Relaxed point defects in CaAu (Pnma)

Each is one defect in a periodic cell, named by the atoms that it adds and removes. Nearby atoms may have rearranged, and its site needn't be the most stable one. Unless it was free, the lattice is the bulk crystal's, which may come from another functional.

One Ca vacancy (Au24Ca23), relaxed in r2SCAN:
47
Lattice="-7.4871 0 5.859 -14.9742 0 0 -29.9485 -13.7342 0" pbc="T T T"
Ca -36.096 -12.59 0.763
Au -34.001 -10.318 0.833
Au -26.47 -10.281 0.83
Ca -28.592 -7.991 0.804
Ca -21.096 -8.02 0.804
Au -26.5 -5.723 0.83
Au -19.003 -5.723 0.825
Ca -13.618 -3.454 0.804
Ca -21.096 -3.425 0.804
Au -11.496 -1.164 0.83
Au -4.052 -1.127 0.833
Ca -39.849 -12.59 2.128
Au -37.748 -10.274 2.078
Au -30.275 -10.295 2.131
Ca -32.328 -8.036 2.133
Ca -24.852 -8.023 2.13
Au -22.762 -5.723 2.112
Au -15.28 -5.723 2.107
Ca -24.852 -3.422 2.13
Ca -17.354 -3.409 2.133
Au -15.301 -1.15 2.131
Au -7.799 -1.171 2.078
Ca -32.352 -12.59 2.159
Au -37.177 -12.59 3.627
Au -44.637 -12.59 3.741
Ca -27.56 -10.341 3.682
Ca -27.546 -5.723 3.735
Ca -20.073 -5.723 3.717
Ca -12.586 -1.105 3.682
Ca -35.078 -10.343 3.763
Au -37.136 -8.022 3.777
Au -29.62 -8.007 3.776
Au -22.162 -3.423 3.777
Au -14.646 -3.438 3.776
Ca -20.103 -1.102 3.763
Au -40.875 -12.59 5.02
Au -33.404 -8.007 5
Au -25.892 -8.042 5.033
Au -25.892 -3.403 5.033
Au -18.43 -3.439 5
Au -48.385 -12.59 5.063
Ca -38.753 -10.347 5.094
Ca -31.308 -10.304 5.054
Ca -31.301 -5.723 5.067
Ca -23.819 -5.723 5.065
Ca -23.779 -1.098 5.094
Ca -16.334 -1.141 5.054

One Au vacancy (Au23Ca24), relaxed in r2SCAN:
47
Lattice="-7.4871 0 5.859 -14.9742 0 0 -29.9485 -13.7342 0" pbc="T T T"
Ca -28.622 -12.59 0.8
Au -33.998 -10.303 0.826
Au -26.522 -10.308 0.831
Ca -28.588 -8.013 0.797
Ca -21.107 -8.014 0.792
Au -26.514 -5.723 0.828
Au -19.028 -5.723 0.826
Ca -21.107 -3.431 0.792
Ca -13.614 -3.432 0.797
Au -11.548 -1.137 0.831
Au -4.049 -1.142 0.826
Ca -36.038 -12.59 0.89
Ca -39.825 -12.59 2.12
Ca -32.306 -12.59 2.123
Au -37.732 -10.308 2.077
Au -30.238 -10.321 2.116
Ca -32.345 -8.011 2.141
Ca -24.846 -8.013 2.131
Au -22.764 -5.723 2.098
Au -15.28 -5.723 2.107
Ca -24.846 -3.432 2.131
Ca -17.371 -3.435 2.141
Au -15.264 -1.124 2.116
Au -7.783 -1.137 2.077
Ca -35.045 -10.3 3.731
Ca -27.542 -10.271 3.716
Ca -27.557 -5.723 3.725
Ca -20.079 -5.723 3.724
Ca -12.568 -1.174 3.716
Ca -20.071 -1.145 3.731
Au -37.133 -12.59 3.775
Au -37.138 -8.018 3.76
Au -29.648 -8.031 3.759
Au -22.164 -3.427 3.76
Au -14.674 -3.414 3.759
Au -48.342 -12.59 5.015
Au -40.934 -12.59 5.005
Au -33.387 -8.012 5.034
Au -25.891 -8.013 5.032
Au -25.891 -3.432 5.032
Au -18.412 -3.433 5.034
Ca -38.794 -10.314 5.056
Ca -31.333 -10.286 5.054
Ca -31.303 -5.723 5.062
Ca -23.813 -5.723 5.067
Ca -16.359 -1.159 5.054
Ca -23.82 -1.131 5.056
